Relaxed point defects in NbTa5Sb2Pt2Ir4Al4 (C2)

Each is one defect in a periodic cell, named by the atoms that it adds and removes. Nearby atoms may have rearranged, and its site needn't be the most stable one. Unless it was free, the lattice is the bulk crystal's, which may come from another functional.

One Pt vacancy (Al16Ir16Nb4Pt7Sb8Ta20), relaxed in r2SCAN:
71
Lattice="-9.1134 -3.048 6.0947 9.1146 3.048 6.0966 -9.1134 9.1441 6.0947" pbc="T T T"
Pt -1.569 1.515 1.531
Ta -3.106 -0.023 3.056
Ta 0.093 3.009 3.113
Al -3.048 3.054 3.058
Sb 0.094 0.128 3.155
Ir -4.553 1.519 4.565
Ir -1.513 4.555 4.571
Nb 0.109 0.039 6.024
Sb 0.093 2.92 5.985
Ta 3.044 2.985 6.032
Sb -9.117 -0.011 6.104
Ta -5.996 0.013 6.104
Al -3.05 -0.006 6.084
Nb -9.11 3.015 6.096
Al -6.039 3.036 6.104
Al 6.024 3.036 6.084
Ta -3.1 3.061 6.078
Nb -0.004 6.043 6.09
Sb -9.106 6.1 6.102
Ta -6.01 6.118 6.118
Al -3.07 6.083 6.082
Nb -9.115 9.119 6.112
Ir -4.571 -1.525 7.632
Ir -7.588 1.516 7.622
Pt -1.565 1.54 7.618
Ir 4.538 1.527 7.6
Ir 1.522 4.538 7.591
Pt -10.684 4.583 7.624
Ir -4.564 4.577 7.62
Ir -7.591 7.648 7.65
Pt -1.573 7.629 7.625
Al -6.092 0 9.144
Sb -0.003 0.009 9.13
Sb -9.116 3.046 9.138
Ta -6.002 3.037 9.126
Ta 0.002 3.072 9.123
Al 3.067 3.057 9.108
Al -6.053 6.129 9.133
Sb 0.008 6.094 9.13
Ta 3.11 6.071 9.119
Ta -9.115 6.15 9.145
Ta -3.112 -0.01 9.157
Ta -12.221 3.028 9.164
Al -3.069 3.058 9.153
Al -12.181 6.116 9.154
Ta -3.117 6.086 9.163
Ta -6.065 9.205 9.204
Al -3.084 9.161 9.157
Ir -4.57 1.509 10.669
Pt 1.568 1.531 10.659
Ir -13.67 4.576 10.671
Pt -7.552 4.579 10.658
Ir -1.523 4.564 10.659
Ir -10.629 7.63 10.652
Ir -4.569 7.633 10.663
Pt 1.569 7.625 10.66
Ir -1.529 10.668 10.663
Al -6.049 3.018 12.195
Ta -3.111 3.047 12.17
Al -15.16 6.092 12.22
Ta -12.223 6.126 12.17
Sb -9.117 6.101 12.19
Ta -6.001 6.102 12.205
Al -3.071 6.085 12.178
Al -6.079 9.14 12.189
Ta -3.113 9.162 12.17
Ir -4.558 4.563 13.711
Ir -7.582 7.617 13.717
Ta -9.11 6.128 15.234
Al -6.044 6.108 15.225
Ta -5.999 9.133 15.226
